Relaxed crystal structures

NiRhP6 (C2/m), relaxed in r2SCAN:
{"group": "C2/m", "cell": {"a": 11.185, "b": 7.921, "c": 7.924, "beta": 134.86}, "sites": [["Ni", "4e", 0.25, 0.25, 0], ["Rh", "4f", 0.25, 0.25, 0.5], ["P", "4i", 0.1421, 0, 0.2793], ["P", "4i", 0.1463, 0, 0.002], ["P", "8j", 0.0033, 0.3597, 0.8589], ["P", "8j", 0.1407, 0.1446, 0.6454]]}

Np2Ni3P4 (P-4m2), relaxed in r2SCAN:
{"group": "P-4m2", "cell": {"a": 3.872, "c": 9.31}, "sites": [["Np", "2g", 0, 0.5, 0.2633], ["Ni", "1a", 0, 0, 0], ["Ni", "1b", 0.5, 0.5, 0], ["Ni", "1c", 0.5, 0.5, 0.5], ["P", "2g", 0, 0.5, 0.6237], ["P", "2g", 0, 0.5, 0.8745]]}

Gd2NiP2 (P63/mmc), relaxed in r2SCAN:
{"group": "P6_3/mmc", "cell": {"a": 3.966, "c": 14.413}, "sites": [["Gd", "4f", "1/3", "2/3", 0.6158], ["Ni", "2b", 0, 0, 0.25], ["P", "2a", 0, 0, 0], ["P", "2c", "1/3", "2/3", 0.25]]}

Cr3NiP4 (Pm), relaxed in r2SCAN:
{"group": "Pm", "cell": {"a": 5.313, "b": 3.183, "c": 5.991, "beta": 90.4}, "sites": [["Cr", "1a", 0, 0, 0], ["Cr", "1a", 0.4956, 0, 0.9128], ["Cr", "1b", 0.007, 0.5, 0.4044], ["Ni", "1b", 0.5021, 0.5, 0.5017], ["P", "1a", 0.3103, 0, 0.2709], ["P", "1a", 0.8024, 0, 0.6329], ["P", "1b", 0.189, 0.5, 0.7672], ["P", "1b", 0.7014, 0.5, 0.1341]]}
